Relaxed surfaces of AgCu3O4 (P2/m)

Miller indices refer to the conventional cell with roughly a = 6.0 Å, b = 2.9 Å, c = 11.1 Å, beta = 90.9°. A slab's termination, or an adsorbate's site, needn't be the most stable one. Unless it was free, the lattice is the bulk crystal's, which may come from another functional.

A (001) slab (2 Ag, 6 Cu and 8 O atoms), relaxed in r2SCAN:
16
Lattice="2.8293 0 0 0 6.0806 0 0 0 23.9436" pbc="T T F"
O 0 4.497 7.471
Ag 0 2.478 7.961
Cu 1.415 5.49 8.127
O 0 0.487 8.789
O 0 2.675 10.429
Cu 0 0.82 10.724
Cu 1.415 3.842 10.815
O 0 5.053 11.246
O 0 1.028 12.698
Cu 1.415 2.238 13.128
Cu 0 5.261 13.219
O 0 3.405 13.514
O 0 5.593 15.154
Cu 1.415 0.591 15.816
Ag 0 3.603 15.983
O 0 1.584 16.473
